Relaxed surfaces of Zr5Ga4Si (Cmcm)

Miller indices refer to the conventional cell with roughly a = 3.9 Å, b = 51.3 Å, c = 3.8 Å. A slab's termination, or an adsorbate's site, needn't be the most stable one. Unless it was free, the lattice is the bulk crystal's, which may come from another functional.

A (010) slab (8 Ga, 2 Si and 10 Zr atoms), relaxed in RPBE:
20
Lattice="3.8614 0 0 0 3.9321 0 0 0 38.4868" pbc="T T F"
Zr 0.965 0 7.73
Ga 2.896 1.966 8.047
Ga 0.965 1.966 9.867
Zr 2.896 0 10.459
Zr 0.965 1.966 12.685
Ga 2.896 0 13.327
Ga 0.965 0 15.004
Zr 2.896 1.966 15.68
Zr 0.965 0 17.839
Si 2.896 1.966 18.433
Si 0.965 1.966 20.054
Zr 2.896 0 20.648
Zr 0.965 1.966 22.807
Ga 2.896 0 23.483
Ga 0.965 0 25.16
Zr 2.896 1.966 25.802
Zr 0.965 0 28.028
Ga 2.896 1.966 28.62
Ga 0.965 1.966 30.44
Zr 2.896 0 30.757

A (010) slab with O added as an adsorbate (16 Ga, 1 O, 4 Si and 20 Zr atoms), relaxed in RPBE with the first 32 atoms held:
41
Lattice="3.8614 3.9321 0 -3.8614 3.9321 0 0 0 38.4868" pbc="T T F"
Zr -2.896 3.932 6.48
Zr 0.965 3.932 6.48
Ga -0.965 1.966 6.797
Ga -0.965 5.898 6.797
Ga 0.965 1.966 8.617
Ga 0.965 5.898 8.617
Zr -0.965 3.932 9.209
Zr 2.896 3.932 9.209
Zr 0.965 1.966 11.435
Zr 0.965 5.898 11.435
Ga -0.965 3.932 12.077
Ga 2.896 3.932 12.077
Ga -2.896 3.932 13.754
Ga 0.965 3.932 13.754
Zr -0.965 1.966 14.43
Zr -0.965 5.898 14.43
Zr -2.896 3.932 16.589
Zr 0.965 3.932 16.589
Si -0.965 1.966 17.183
Si -0.965 5.898 17.183
Si 0.965 1.966 18.804
Si 0.965 5.898 18.804
Zr -0.965 3.932 19.398
Zr 2.896 3.932 19.398
Zr 0.965 1.966 21.557
Zr 0.965 5.898 21.557
Ga -0.965 3.932 22.233
Ga 2.896 3.932 22.233
Ga -2.896 3.932 23.91
Ga 0.965 3.932 23.91
Zr -0.965 1.966 24.552
Zr -0.965 5.898 24.552
Zr 0.965 3.931 26.68
Zr -2.896 3.932 26.81
Ga -0.966 1.965 27.405
Ga -0.965 5.897 27.405
Ga 0.965 2.266 29.085
Ga 0.965 5.594 29.086
Zr -1.334 3.93 29.857
Zr 3.265 3.93 29.857
O -2.896 3.93 31.105

A (010) slab (16 Ga, 4 Si and 20 Zr atoms), relaxed in RPBE with the first 32 atoms held:
40
Lattice="3.8614 3.9321 0 -3.8614 3.9321 0 0 0 38.4868" pbc="T T F"
Zr -2.896 3.932 6.48
Zr 0.965 3.932 6.48
Ga -0.965 1.966 6.797
Ga -0.965 5.898 6.797
Ga 0.965 1.966 8.617
Ga 0.965 5.898 8.617
Zr -0.965 3.932 9.209
Zr 2.896 3.932 9.209
Zr 0.965 1.966 11.435
Zr 0.965 5.898 11.435
Ga -0.965 3.932 12.077
Ga 2.896 3.932 12.077
Ga -2.896 3.932 13.754
Ga 0.965 3.932 13.754
Zr -0.965 1.966 14.43
Zr -0.965 5.898 14.43
Zr -2.896 3.932 16.589
Zr 0.965 3.932 16.589
Si -0.965 1.966 17.183
Si -0.965 5.898 17.183
Si 0.965 1.966 18.804
Si 0.965 5.898 18.804
Zr -0.965 3.932 19.398
Zr 2.896 3.932 19.398
Zr 0.965 1.966 21.557
Zr 0.965 5.898 21.557
Ga -0.965 3.932 22.233
Ga 2.896 3.932 22.233
Ga -2.896 3.932 23.91
Ga 0.965 3.932 23.91
Zr -0.965 1.966 24.552
Zr -0.965 5.898 24.552
Zr -2.896 3.932 26.777
Zr 0.965 3.932 26.778
Ga -0.965 1.966 27.376
Ga -0.965 5.898 27.376
Ga 0.965 1.967 29.188
Ga 0.965 5.897 29.188
Zr -0.966 3.932 29.513
Zr 2.897 3.932 29.513
